Relaxed point defects in GaAlP2 (R3m)

Each is one defect in a periodic cell, named by the atoms that it adds and removes. Nearby atoms may have rearranged, and its site needn't be the most stable one. Unless it was free, the lattice is the bulk crystal's, which may come from another functional.

One P vacancy (Al12Ga12P23, charge +3), relaxed in r2SCAN:
47
Lattice="-7.7316 2.2319 -6.3126 -1.9329 -7.8117 -6.3126 -9.6645 1.116 6.3126" pbc="T T T"
P -9.655 -5.575 -10.223
Al -9.703 -3.328 -9.479
P -3.901 -6.667 -7.106
P -9.65 -3.352 -7.116
P -13.514 -3.307 -7.124
P -5.787 -3.34 -7.111
P -7.723 -0.05 -7.108
Ga -11.577 -4.461 -6.351
Ga -7.712 -4.455 -6.355
Ga -3.887 -4.452 -6.269
Ga -13.501 -1.098 -6.271
Ga -9.698 -1.142 -6.313
Ga -5.795 -1.138 -6.27
Ga -15.04 -4.706 -6.139
Ga -8.156 1.983 -6.144
P -11.644 -4.439 -3.955
P -7.706 -4.448 -3.96
P -9.656 -1.105 -3.956
P -11.584 2.23 -3.955
P -15.469 -4.457 -3.906
P -3.887 -4.459 -3.933
P -17.394 -1.126 -3.905
P -13.511 -1.105 -3.932
P -5.802 -1.138 -3.935
Al -9.671 -5.583 -3.702
Al -13.525 -5.62 -3.151
Al -5.798 -5.606 -3.184
Al -15.421 -2.207 -3.159
Al -11.567 -2.203 -3.182
Al -7.75 -2.217 -3.182
Al -3.877 -2.24 -3.15
Al -13.49 1.127 -3.178
Al -5.799 1.073 -3.171
Al -9.677 1.108 -3.145
P -11.636 -2.237 -0.815
P -7.688 -2.236 -0.808
P -3.866 -2.233 -0.793
P -13.548 1.086 -0.811
P -9.67 1.113 -0.786
P -5.796 1.127 -0.808
Ga -11.591 0.001 0.001
Ga -7.719 0.019 -0.035
Ga -3.905 -0.018 0
Ga -9.664 -2.852 0.176
P -7.731 -0.052 2.361
P -11.618 -0.011 2.359
Al -9.696 -1.09 3.161

One P vacancy (Al12Ga12P23, charge -3), loosely relaxed in r2SCAN:
47
Lattice="-7.7316 2.2319 -6.3126 -1.9329 -7.8117 -6.3126 -9.6645 1.116 6.3126" pbc="T T T"
P -9.674 -5.586 -10.165
Al -9.631 -3.34 -9.459
P -5.83 -3.367 -7.151
P -3.792 -6.71 -7.104
P -13.596 -3.392 -7.083
P -9.679 -3.316 -7.076
P -7.703 0.073 -7.104
Ga -15.98 -4.38 -6.733
Ga -7.75 -4.475 -6.309
Ga -18.877 -4.2 -6.273
Ga -9.616 -1.068 -6.304
Ga -11.623 -4.446 -6.241
P -15.508 -4.463 -4.093
P -17.418 -1.156 -4.091
P -3.848 -4.463 -3.96
P -13.554 -1.13 -3.983
P -5.788 -1.103 -3.957
P -7.697 -4.444 -3.936
P -9.665 -1.104 -3.92
P -11.587 2.226 -3.92
P -11.506 -4.498 -3.838
Al -13.552 -5.533 -3.175
Al -15.518 -2.264 -3.231
Al -11.627 -2.232 -3.155
Al -3.854 -2.227 -3.164
Al -13.545 1.09 -3.156
Al -5.768 -5.567 -3.127
Al -7.706 -2.212 -3.126
Al -9.653 1.122 -3.094
Al -5.775 1.141 -3.145
Al -9.467 -5.462 -2.681
P -7.806 -2.268 -0.769
P -11.618 -2.214 -0.803
P -3.866 -2.233 -0.787
P -13.524 1.083 -0.804
P -5.78 1.086 -0.762
P -9.669 1.114 -0.726
Ga -9.852 -3.849 -0.426
Ga -13.542 -3.348 -0.052
Ga -5.844 -3.372 -0.049
Ga -15.47 -0.013 -0.049
Ga -11.623 -0.018 0.017
Ga -3.802 0.016 0.01
Ga -7.73 -0.03 0.073
P -11.587 0.007 2.383
P -7.714 0.1 2.478
Al -9.634 -1.158 3.137

One P vacancy (Al12Ga12P23, charge +1), loosely relaxed in r2SCAN:
47
Lattice="-7.7316 2.2319 -6.3126 -1.9329 -7.8117 -6.3126 -9.6645 1.116 6.3126" pbc="T T T"
P -9.626 -5.549 -10.372
Al -9.693 -3.367 -9.481
P -3.854 -6.679 -7.128
P -5.851 -3.361 -7.088
P -13.505 -3.324 -7.106
P -9.662 -3.319 -7.103
P -7.707 0.065 -7.14
Ga -11.555 -4.479 -6.295
Ga -7.786 -4.491 -6.268
Ga -3.907 -4.458 -6.325
Ga -13.532 -1.1 -6.288
Ga -9.65 -1.07 -6.314
Ga -5.838 -1.125 -6.315
Ga -15.147 -4.67 -6.187
P -3.889 -4.465 -3.955
P -17.423 -1.159 -3.972
P -9.662 -1.105 -3.952
P -5.815 -1.128 -3.951
P -11.591 2.235 -3.95
P -15.501 -4.465 -3.921
P -11.617 -4.453 -3.918
P -7.812 -4.502 -3.855
P -13.553 -1.111 -3.932
Al -13.535 -5.591 -3.166
Al -5.818 -5.58 -3.177
Al -11.604 -2.207 -3.182
Al -7.742 -2.24 -3.163
Al -3.878 -2.237 -3.176
Al -13.522 1.127 -3.176
Al -9.624 1.141 -3.228
Al -5.846 1.098 -3.165
Al -15.483 -2.223 -3.149
Al -9.767 -5.589 -2.989
P -7.746 -2.267 -0.784
P -11.641 -2.234 -0.824
P -3.869 -2.23 -0.8
P -13.53 1.052 -0.809
P -9.636 1.129 -0.829
P -5.796 1.098 -0.785
Ga -11.414 -6.519 -0.19
Ga -9.727 -3.32 -0.013
Ga -11.552 -0.015 -0.01
Ga -7.745 0.006 0.031
Ga -3.847 -0.009 -0.001
P -11.606 -0.007 2.347
P -7.742 0.015 2.421
Al -9.674 -1.131 3.123

One P vacancy (Al12Ga12P23, charge -1), loosely relaxed in r2SCAN:
47
Lattice="-7.7316 2.2319 -6.3126 -1.9329 -7.8117 -6.3126 -9.6645 1.116 6.3126" pbc="T T T"
P -9.648 -5.509 -10.258
Al -9.661 -3.315 -9.393
P -3.919 -6.611 -7.161
P -13.47 -3.416 -7.093
P -5.88 -3.341 -7.126
P -7.666 0.272 -7.08
P -9.653 -3.269 -7.026
Ga -15.698 -4.39 -6.798
Ga -7.775 -4.518 -6.29
Ga -13.555 -1.183 -6.341
Ga -9.598 -0.985 -6.284
Ga -11.528 -4.48 -6.178
P -15.534 -4.436 -4.19
P -3.842 -4.444 -3.959
P -13.52 -1.206 -3.972
P -5.822 -1.126 -3.955
P -7.704 -4.517 -3.895
P -17.429 -1.096 -3.907
P -9.642 -1.1 -3.914
P -11.585 2.215 -3.948
P -11.437 -4.562 -3.758
Al -13.568 -5.506 -3.243
Al -15.507 -2.278 -3.209
Al -3.866 -2.21 -3.175
Al -13.499 1.013 -3.182
Al -9.632 1.143 -3.159
Al -5.781 1.136 -3.22
Al -5.726 -5.591 -3.144
Al -11.57 -2.27 -3.14
Al -7.731 -2.277 -3.127
Al -9.424 -5.774 -2.816
P -7.871 -2.442 -0.759
P -11.643 -2.19 -0.782
P -3.871 -2.229 -0.797
P -13.513 1.06 -0.833
P -9.626 1.13 -0.773
P -5.815 1.058 -0.822
Ga -11.413 -6.187 -0.023
Ga -9.99 -3.712 0.021
Ga -13.594 -3.274 -0.029
Ga -7.765 -0.135 -0.015
Ga -15.495 0.038 -0.043
Ga -11.587 0.022 0.003
Ga -3.858 0.005 -0.004
P -7.684 -0.057 2.372
P -11.597 0.035 2.368
Al -9.654 -1.075 3.175

One P vacancy (Al12Ga12P23, charge +2, atomic moments summing to 0.3 μB), relaxed in r2SCAN:
47
Lattice="-7.7316 2.2319 -6.3126 -1.9329 -7.8117 -6.3126 -9.6645 1.116 6.3126" pbc="T T T"
P -9.648 -5.571 -10.267
Al -9.697 -3.345 -9.477
P -3.887 -6.678 -7.121
P -5.808 -3.355 -7.104
P -13.516 -3.317 -7.119
P -9.662 -3.346 -7.11
P -7.724 -0.031 -7.12
Ga -11.579 -4.476 -6.319
Ga -7.741 -4.473 -6.324
Ga -3.888 -4.463 -6.297
Ga -13.509 -1.103 -6.284
Ga -9.683 -1.125 -6.309
Ga -5.804 -1.137 -6.299
Ga -7.906 2.129 -6.276
Ga -15.171 -4.638 -6.202
P -9.659 -1.11 -3.952
P -15.486 -4.46 -3.925
P -11.621 -4.451 -3.937
P -7.742 -4.469 -3.931
P -3.882 -4.462 -3.947
P -17.403 -1.136 -3.926
P -13.526 -1.114 -3.937
P -5.803 -1.132 -3.949
P -11.589 2.234 -3.95
Al -9.686 -5.592 -3.341
Al -13.529 -5.601 -3.168
Al -5.802 -5.59 -3.181
Al -15.443 -2.221 -3.155
Al -11.581 -2.213 -3.181
Al -7.741 -2.228 -3.183
Al -3.875 -2.238 -3.162
Al -13.505 1.12 -3.181
Al -9.662 1.117 -3.178
Al -5.813 1.085 -3.165
P -11.641 -2.223 -0.816
P -7.697 -2.233 -0.808
P -3.864 -2.235 -0.798
P -13.543 1.079 -0.816
P -9.661 1.117 -0.803
P -5.791 1.113 -0.797
Ga -11.583 0.009 0.002
Ga -7.729 0.023 -0.007
Ga -3.879 -0.02 0.006
Ga -9.671 -2.991 0.114
P -11.61 -0.008 2.357
P -7.731 -0.026 2.376
Al -9.681 -1.103 3.146

One P vacancy (Al12Ga12P23, charge -2, atomic moments summing to 0.5 μB), loosely relaxed in r2SCAN:
47
Lattice="-7.7316 2.2319 -6.3126 -1.9329 -7.8117 -6.3126 -9.6645 1.116 6.3126" pbc="T T T"
P -9.64 -5.563 -10.371
Al -9.633 -3.354 -9.505
P -3.896 -6.67 -7.157
P -7.727 -0.028 -7.155
P -13.501 -3.376 -7.064
P -9.655 -3.356 -7.094
P -5.85 -3.376 -7.107
Ga -15.73 -4.382 -6.674
Ga -9.652 -1.113 -6.308
Ga -11.567 -4.475 -6.204
Ga -7.764 -4.486 -6.197
P -15.515 -4.449 -4.124
P -17.409 -1.167 -4.114
P -3.856 -4.461 -3.96
P -13.553 -1.132 -3.959
P -5.792 -1.109 -3.962
P -9.66 -1.115 -3.933
P -11.596 2.236 -3.933
P -11.486 -4.524 -3.787
P -7.784 -4.497 -3.771
Al -13.56 -5.524 -3.232
Al -15.518 -2.265 -3.213
Al -11.621 -2.244 -3.155
Al -3.849 -2.221 -3.177
Al -13.551 1.097 -3.154
Al -9.629 1.137 -3.184
Al -5.789 1.149 -3.198
Al -5.773 -5.565 -3.113
Al -7.706 -2.22 -3.114
Al -9.587 -5.546 -2.334
P -11.613 -2.193 -0.805
P -7.743 -2.199 -0.752
P -3.862 -2.23 -0.794
P -13.501 1.08 -0.805
P -9.636 1.131 -0.779
P -5.803 1.124 -0.785
Ga -9.733 -3.63 -0.346
Ga -11.455 -6.602 -0.222
Ga -5.823 -3.362 -0.019
Ga -13.531 -3.322 -0.038
Ga -15.444 -0.009 -0.04
Ga -11.597 -0.004 -0.01
Ga -3.859 0.009 0.004
Ga -7.726 0.025 0.109
P -11.58 0.012 2.359
P -7.727 0.12 2.525
Al -9.634 -1.168 3.084

One P vacancy (Al12Ga12P23, charge -4, atomic moments summing to 0.5 μB), loosely relaxed in r2SCAN:
47
Lattice="-7.7316 2.2319 -6.3126 -1.9329 -7.8117 -6.3126 -9.6645 1.116 6.3126" pbc="T T T"
P -9.668 -5.584 -10.237
Al -9.619 -3.359 -9.459
P -3.818 -6.716 -7.101
P -13.574 -3.367 -7.085
P -9.671 -3.351 -7.078
P -5.791 -3.341 -7.113
P -7.725 0.053 -7.102
Ga -16.033 -4.189 -6.695
Ga -11.632 -4.453 -6.262
Ga -7.721 -4.459 -6.283
Ga -9.616 -1.098 -6.311
P -15.495 -4.454 -4.033
P -17.403 -1.15 -4.03
P -13.54 -1.122 -3.954
P -11.541 -4.504 -3.876
P -7.74 -4.469 -3.914
P -3.845 -4.47 -3.948
P -9.666 -1.111 -3.924
P -5.793 -1.098 -3.947
P -11.594 2.23 -3.925
Al -13.57 -5.541 -3.165
Al -15.506 -2.257 -3.185
Al -3.851 -2.225 -3.167
Al -5.783 -5.561 -3.123
Al -11.616 -2.254 -3.131
Al -7.708 -2.228 -3.124
Al -13.558 1.11 -3.133
Al -9.639 1.131 -3.119
Al -5.784 1.159 -3.147
Al -9.584 -5.534 -2.702
P -11.537 -2.28 -0.78
P -7.774 -2.257 -0.775
P -3.851 -2.226 -0.786
P -5.801 1.11 -0.765
P -13.54 1.19 -0.781
P -9.681 1.105 -0.747
Ga -9.709 -3.981 -0.382
Ga -11.151 -6.436 -0.115
Ga -13.501 -3.355 -0.046
Ga -5.819 -3.356 -0.036
Ga -15.456 0.031 -0.045
Ga -11.667 -0.042 -0.035
Ga -3.825 0.028 0.001
Ga -7.736 -0.035 0.051
P -11.592 0.004 2.36
P -7.739 0.068 2.437
Al -9.653 -1.17 3.148

One Ga vacancy (Al12Ga11P24, charge -3), relaxed in r2SCAN:
47
Lattice="-7.7316 2.2319 -6.3126 -1.9329 -7.8117 -6.3126 -9.6645 1.116 6.3126" pbc="T T T"
P -9.665 -5.582 -10.346
Al -9.651 -3.444 -9.48
P -3.715 -6.822 -7.065
P -13.507 -3.357 -7.104
P -9.658 -3.336 -7.094
P -5.767 -3.33 -7.112
P -7.762 0.19 -7.063
Ga -3.88 -4.598 -6.377
Ga -15.532 -4.398 -6.364
Ga -9.573 -1.076 -6.357
Ga -5.917 -1.061 -6.375
Ga -11.574 -4.472 -6.295
Ga -7.706 -4.452 -6.344
P -15.472 -4.471 -3.97
P -7.719 -4.458 -3.961
P -3.844 -4.48 -3.964
P -17.407 -1.122 -3.968
P -5.8 -1.09 -3.963
P -11.6 -4.486 -3.924
P -13.525 -1.116 -3.946
P -9.666 -1.094 -3.945
P -11.579 2.217 -3.946
Al -5.776 -5.584 -3.172
Al -15.481 -2.243 -3.167
Al -11.58 -2.241 -3.153
Al -7.722 -2.212 -3.172
Al -3.878 -2.241 -3.173
Al -13.528 1.132 -3.153
Al -9.575 1.167 -3.155
Al -5.873 1.175 -3.168
Al -13.564 -5.575 -3.068
Al -9.635 -5.565 -3.072
P -9.768 -5.638 -0.764
P -11.602 -2.26 -0.784
P -7.726 -2.21 -0.792
P -3.85 -2.226 -0.792
P -13.553 1.126 -0.784
P -9.693 1.097 -0.769
P -5.782 1.111 -0.782
Ga -9.642 -3.438 -0.051
Ga -5.782 -3.341 -0.022
Ga -11.635 -0.024 0.015
Ga -7.723 0.02 0.019
Ga -3.783 0.054 -0.046
P -11.599 -0.003 2.383
P -7.75 0.006 2.389
Al -9.676 -1.15 3.246

One Ga vacancy (Al12Ga11P24, charge -2, atomic moments summing to 0.5 μB), relaxed in r2SCAN:
47
Lattice="-7.7316 2.2319 -6.3126 -1.9329 -7.8117 -6.3126 -9.6645 1.116 6.3126" pbc="T T T"
P -9.635 -5.563 -10.293
Al -9.65 -3.366 -9.501
P -13.508 -3.355 -7.098
P -9.662 -3.354 -7.11
P -5.783 -3.339 -7.097
P -3.697 -6.828 -7.034
P -7.76 0.209 -7.035
Ga -3.887 -4.593 -6.377
Ga -9.578 -1.082 -6.383
Ga -5.918 -1.069 -6.377
Ga -11.579 -4.479 -6.301
Ga -7.722 -4.464 -6.329
Ga -15.501 -4.423 -6.337
P -15.436 -4.472 -3.952
P -3.863 -4.469 -3.971
P -17.391 -1.09 -3.952
P -9.667 -1.116 -3.973
P -5.8 -1.112 -3.97
P -11.598 2.229 -3.972
P -11.605 -4.485 -3.923
P -7.746 -4.473 -3.933
P -13.532 -1.118 -3.944
Al -5.786 -5.584 -3.166
Al -15.481 -2.242 -3.152
Al -11.586 -2.239 -3.157
Al -7.728 -2.22 -3.168
Al -3.868 -2.234 -3.182
Al -13.53 1.128 -3.158
Al -9.624 1.139 -3.218
Al -5.806 1.137 -3.19
Al -13.542 -5.592 -3.051
Al -9.677 -5.589 -3.064
P -11.606 -2.26 -0.788
P -7.724 -2.215 -0.788
P -3.849 -2.226 -0.803
P -13.557 1.123 -0.788
P -9.678 1.105 -0.81
P -5.799 1.114 -0.798
P -9.736 -5.622 -0.71
Ga -3.788 0.051 -0.07
Ga -9.65 -3.401 -0.024
Ga -5.781 -3.341 -0.016
Ga -11.632 -0.021 -0.013
Ga -7.732 0.016 0.01
P -11.588 0.005 2.365
P -7.753 0.002 2.388
Al -9.68 -1.122 3.261

One Al vacancy (Al11Ga12P24, charge -3), relaxed in r2SCAN:
47
Lattice="-7.7316 2.2319 -6.3126 -1.9329 -7.8117 -6.3126 -9.6645 1.116 6.3126" pbc="T T T"
P -9.691 -5.601 -10.235
Al -9.648 -3.362 -9.45
P -3.845 -6.711 -7.113
P -13.547 -3.36 -7.134
P -9.669 -3.375 -7.084
P -5.783 -3.343 -7.122
P -7.731 0.018 -7.115
Ga -15.551 -4.396 -6.326
Ga -9.647 -1.133 -6.31
Ga -11.638 -4.465 -6.218
Ga -7.706 -4.455 -6.217
P -11.473 -4.566 -3.907
P -15.46 -4.47 -3.93
P -7.826 -4.523 -3.913
P -3.845 -4.476 -3.943
P -17.398 -1.116 -3.927
P -13.501 -1.104 -3.947
P -9.666 -1.145 -3.935
P -5.796 -1.1 -3.945
P -11.62 2.238 -3.938
Al -13.454 -5.525 -3.203
Al -5.866 -5.519 -3.207
Al -11.607 -2.356 -3.213
Al -7.709 -2.328 -3.207
Al -15.441 -2.223 -3.181
Al -3.852 -2.227 -3.176
Al -13.639 1.163 -3.214
Al -9.698 1.093 -3.147
Al -5.797 1.13 -3.139
P -9.671 -5.585 -0.953
P -11.568 -2.253 -0.812
P -7.745 -2.248 -0.822
P -3.863 -2.236 -0.794
P -13.529 1.148 -0.813
P -9.668 1.107 -0.781
P -5.82 1.116 -0.773
Ga -11.504 -6.647 -0.007
Ga -9.646 -3.461 -0.011
Ga -13.507 -3.353 -0.016
Ga -5.82 -3.366 -0.009
Ga -15.45 0.017 -0.019
Ga -11.611 -0.012 -0.017
Ga -3.866 0.014 0
Ga -7.746 -0.044 0.098
P -11.585 0.004 2.368
P -7.755 0.154 2.409
Al -9.577 -1.082 3.108

One Al vacancy (Al11Ga12P24, charge -2, atomic moments summing to 0.5 μB), relaxed in r2SCAN:
47
Lattice="-7.7316 2.2319 -6.3126 -1.9329 -7.8117 -6.3126 -9.6645 1.116 6.3126" pbc="T T T"
P -9.681 -5.592 -10.275
Al -9.652 -3.364 -9.462
P -3.87 -6.7 -7.139
P -13.511 -3.365 -7.122
P -9.669 -3.379 -7.083
P -5.811 -3.36 -7.102
P -7.733 -0.007 -7.137
Ga -15.473 -4.446 -6.343
Ga -13.553 -1.137 -6.309
Ga -9.656 -1.134 -6.313
Ga -11.614 -4.479 -6.201
Ga -7.743 -4.478 -6.207
P -11.46 -4.567 -3.876
P -15.475 -4.466 -3.949
P -7.797 -4.506 -3.864
P -3.846 -4.473 -3.944
P -17.401 -1.127 -3.946
P -13.512 -1.109 -3.938
P -9.672 -1.143 -3.941
P -5.793 -1.102 -3.944
P -11.621 2.233 -3.943
Al -13.461 -5.525 -3.227
Al -5.837 -5.543 -3.189
Al -11.614 -2.348 -3.215
Al -7.715 -2.291 -3.188
Al -15.453 -2.229 -3.179
Al -3.85 -2.227 -3.174
Al -9.694 1.096 -3.171
Al -5.805 1.128 -3.152
Al -13.638 1.156 -3.218
P -9.639 -5.568 -0.847
P -11.59 -2.239 -0.819
P -7.729 -2.218 -0.809
P -3.869 -2.241 -0.793
P -13.53 1.119 -0.823
P -9.653 1.115 -0.793
P -5.822 1.117 -0.774
Ga -11.566 -6.682 -0.062
Ga -13.52 -3.354 -0.011
Ga -9.649 -3.37 -0.027
Ga -15.458 0.004 -0.013
Ga -11.601 -0.005 -0.021
Ga -3.871 0.005 -0.003
Ga -7.746 -0.02 0.11
P -11.584 0.006 2.36
P -7.751 0.167 2.434
Al -9.581 -1.085 3.087

One interstitial P atom (Al12Ga12P25, charge +1), relaxed in r2SCAN:
49
Lattice="-7.7316 2.2319 -6.3126 -1.9329 -7.8117 -6.3126 -9.6645 1.116 6.3126" pbc="T T T"
P -9.626 -5.595 -10.279
Al -9.688 -3.346 -9.584
P -10.077 -3.272 -7.278
P -3.832 -6.684 -7.092
P -7.652 -0.034 -7.088
P -13.584 -3.3 -7.04
P -5.539 -3.225 -7.005
Ga -8.425 -4.749 -6.8
Ga -11.777 -4.524 -6.267
Ga -15.483 -4.399 -6.269
Ga -9.572 -1.159 -6.271
Ga -13.464 -1.089 -6.231
P -7.244 -3.291 -5.616
P -3.833 -4.412 -3.97
P -11.559 -4.457 -3.929
P -15.428 -4.444 -3.9
P -17.369 -1.13 -3.901
P -13.485 -1.109 -3.855
P -9.594 -1.149 -3.908
P -5.699 -1.1 -3.928
P -11.523 2.237 -3.919
P -7.557 -4.456 -3.75
Al -9.627 -5.583 -3.182
Al -9.607 1.089 -3.15
Al -5.756 1.105 -3.194
Al -13.488 -5.576 -3.142
Al -5.639 -5.614 -3.072
Al -15.447 -2.229 -3.101
Al -11.536 -2.23 -3.127
Al -7.632 -2.182 -3.07
Al -3.789 -2.206 -3.108
Al -13.458 1.143 -3.129
P -9.662 -5.579 -0.8
P -11.495 -2.231 -0.767
P -5.822 0.94 -0.834
P -9.641 1.09 -0.774
P -13.395 1.22 -0.774
P -7.685 -2.259 -0.716
P -3.803 -2.221 -0.732
Ga -13.372 -3.362 0.024
Ga -9.605 -3.377 0.04
Ga -11.551 -0.016 0.036
Ga -3.792 0.026 0.045
Ga -15.28 0.158 0.018
Ga -17.378 3.321 -0.023
Ga -7.767 -0.069 0.054
P -11.532 0.005 2.398
P -7.675 -0.003 2.399
Al -9.61 -1.12 3.177

One interstitial P atom (Al12Ga12P25, charge +3), loosely relaxed in r2SCAN:
49
Lattice="-7.7316 2.2319 -6.3126 -1.9329 -7.8117 -6.3126 -9.6645 1.116 6.3126" pbc="T T T"
P -9.634 -5.559 -10.303
Al -9.64 -3.33 -9.534
P -9.68 -3.547 -7.183
P -3.864 -6.799 -7.124
P -13.472 -3.327 -7.102
P -5.792 -3.342 -7.115
P -7.822 0.052 -7.122
Ga -11.64 -4.571 -6.326
Ga -15.378 -4.45 -6.289
Ga -7.688 -4.439 -6.293
Ga -18.998 -4.271 -6.294
Ga -3.856 -4.415 -6.241
Ga -9.689 -1.505 -6.239
Ga -13.558 -1.136 -6.222
Ga -5.748 -1.131 -6.238
P -9.666 1.113 -6.19
P -11.6 -4.495 -3.971
P -7.711 -4.451 -3.968
P -3.861 -4.455 -3.91
P -15.442 -4.447 -3.936
P -9.668 -1.188 -3.921
P -17.372 -1.104 -3.936
P -13.512 -1.102 -3.904
P -5.793 -1.111 -3.908
P -11.664 2.27 -3.922
Al -9.684 1.108 -3.321
Al -13.527 -5.623 -3.231
Al -9.643 -5.564 -3.234
Al -11.621 -2.291 -3.164
Al -15.447 -2.22 -3.169
Al -3.822 -2.203 -3.213
Al -13.595 1.131 -3.163
Al -5.773 1.134 -3.221
Al -5.801 -5.541 -3.144
Al -7.703 -2.251 -3.144
P -9.473 -5.47 -0.874
P -9.735 1.072 -0.915
P -5.98 1.203 -0.869
P -11.586 -2.29 -0.807
P -7.682 -2.197 -0.789
P -3.771 -2.173 -0.799
P -13.573 1.154 -0.806
Ga -11.654 -0.035 -0.084
Ga -9.61 -3.281 0.025
Ga -7.842 0.011 -0.012
Ga -4.214 0.172 0.07
P -11.605 -0.002 2.277
P -7.763 0.018 2.343
Al -9.702 -1.089 3.082

One interstitial P atom (Al12Ga12P25, charge -1), loosely relaxed in r2SCAN:
49
Lattice="-7.7316 2.2319 -6.3126 -1.9329 -7.8117 -6.3126 -9.6645 1.116 6.3126" pbc="T T T"
P -9.579 -5.554 -10.275
Al -9.663 -3.34 -9.435
P -3.834 -6.671 -7.059
P -13.543 -3.399 -7.055
P -9.659 -3.357 -7.072
P -7.679 -0.029 -7.062
P -5.816 -3.382 -7.045
Ga -15.462 -4.511 -6.268
Ga -11.584 -4.493 -6.277
Ga -7.74 -4.491 -6.271
Ga -5.801 -1.155 -6.25
Ga -9.665 -1.117 -6.305
Ga -3.88 -4.483 -6.249
Ga -13.621 -1.195 -6.173
P -3.924 -4.559 -3.892
P -15.44 -4.52 -3.902
P -7.736 -4.491 -3.908
P -11.561 -4.426 -3.91
P -5.895 -1.152 -3.892
P -17.417 -1.099 -3.905
P -9.681 -1.105 -3.928
P -11.572 2.177 -3.927
P -13.588 -1.173 -3.835
Al -11.59 -2.234 -3.155
Al -13.506 1.087 -3.153
Al -9.563 1.149 -3.242
Al -5.839 -5.661 -3.118
Al -13.492 -5.636 -3.135
Al -9.656 -5.602 -3.144
Al -15.515 -2.281 -3.095
Al -7.804 -2.264 -3.118
Al -5.771 1.078 -3.121
Al -4.201 -2.446 -2.973
P -2.286 -1.332 -2.822
P -9.561 1.147 -0.922
P -9.637 -5.59 -0.773
P -11.62 -2.293 -0.797
P -13.57 1.091 -0.795
P -5.781 1.089 -0.759
P -7.76 -2.257 -0.743
P -3.989 -2.324 -0.614
Ga -11.571 -0.013 -0.334
Ga -9.685 -3.362 0.041
Ga -7.725 -0.015 0.033
Ga -3.84 -0.031 0.007
Ga -17.359 3.339 -0.002
P -10.84 0.417 1.738
P -7.657 -0.027 2.4
Al -9.677 -1.084 3.173

One interstitial P atom (Al12Ga12P25, charge -3), loosely relaxed in r2SCAN:
49
Lattice="-7.7316 2.2319 -6.3126 -1.9329 -7.8117 -6.3126 -9.6645 1.116 6.3126" pbc="T T T"
P -9.628 -5.576 -10.236
Al -9.669 -3.331 -9.422
P -3.824 -6.738 -7.08
P -13.581 -3.35 -7.069
P -9.737 -3.409 -7.046
P -5.831 -3.346 -7.023
Ga -15.481 -4.464 -6.318
Ga -11.659 -4.493 -6.291
Ga -3.884 -4.503 -6.254
Ga -7.752 -4.437 -6.275
Ga -10.095 -1.25 -6.201
Ga -13.833 -1.157 -6.184
Ga -5.634 -1.169 -6.118
P -15.458 -4.459 -3.924
P -11.645 -4.472 -3.931
P -7.742 -4.43 -3.921
P -3.857 -4.428 -3.875
P -17.421 -1.087 -3.912
P -9.707 -1.129 -3.897
P -11.618 2.265 -3.943
P -5.675 -1.176 -3.785
P -13.628 -1.104 -3.836
Al -13.553 -5.678 -3.151
Al -9.671 -5.548 -3.153
Al -13.6 1.189 -3.171
Al -9.655 1.153 -3.231
Al -5.805 -5.546 -3.122
Al -15.533 -2.229 -3.066
Al -11.651 -2.241 -3.139
Al -7.702 -2.198 -3.145
Al -5.768 1.1 -3.14
Al -3.613 -2.193 -2.945
P -1.535 -2.01 -1.38
P -9.627 1.154 -0.886
P -16.738 1.389 -0.933
P -9.572 -5.409 -0.809
P -11.694 -2.228 -0.795
P -7.851 -2.141 -0.794
P -13.53 1.148 -0.828
P -5.738 1.16 -0.796
P -4.266 -2.32 -0.628
Ga -11.572 0.063 -0.182
Ga -7.688 0.097 -0.058
Ga -11.427 -6.556 0.017
Ga -9.741 -3.226 0.029
Ga -3.839 -0.071 -0.025
P -11.57 0.036 2.094
P -7.761 0.07 2.277
Al -9.7 -1.037 3.089

One interstitial P atom (Al12Ga12P25, charge +2, atomic moments summing to 0.5 μB), loosely relaxed in r2SCAN:
49
Lattice="-7.7316 2.2319 -6.3126 -1.9329 -7.8117 -6.3126 -9.6645 1.116 6.3126" pbc="T T T"
P -9.619 -5.553 -10.286
Al -9.639 -3.332 -9.513
P -9.681 -3.518 -7.162
P -3.842 -6.752 -7.138
P -13.48 -3.336 -7.093
P -5.8 -3.346 -7.107
P -7.771 0.046 -7.14
Ga -11.632 -4.564 -6.331
Ga -15.381 -4.454 -6.289
Ga -7.695 -4.441 -6.296
Ga -3.862 -4.443 -6.256
Ga -19.023 -4.29 -6.286
Ga -5.78 -1.118 -6.255
Ga -9.687 -1.468 -6.222
Ga -13.558 -1.134 -6.227
P -11.592 -4.492 -3.97
P -7.714 -4.452 -3.961
P -15.442 -4.452 -3.936
P -3.862 -4.468 -3.916
P -9.67 -1.195 -3.909
P -17.377 -1.103 -3.937
P -13.518 -1.107 -3.896
P -5.801 -1.109 -3.915
P -11.67 2.27 -3.907
Al -9.677 1.11 -3.374
Al -13.52 -5.61 -3.222
Al -9.642 -5.566 -3.209
Al -15.454 -2.225 -3.159
Al -3.841 -2.216 -3.216
Al -5.773 1.133 -3.2
Al -5.804 -5.548 -3.135
Al -11.618 -2.286 -3.148
Al -7.709 -2.25 -3.135
Al -13.589 1.129 -3.147
P -9.726 1.079 -0.929
P -9.484 -5.476 -0.85
P -11.592 -2.28 -0.789
P -7.695 -2.198 -0.781
P -3.816 -2.201 -0.818
P -13.571 1.148 -0.789
P -5.954 1.188 -0.849
P -1.951 -1.126 -0.091
Ga -11.634 -0.019 -0.073
Ga -9.618 -3.28 0.023
Ga -7.834 0.017 -0.02
Ga -4.18 0.159 0.092
P -11.604 -0.003 2.295
P -7.756 0.021 2.341
Al -9.686 -1.091 3.09
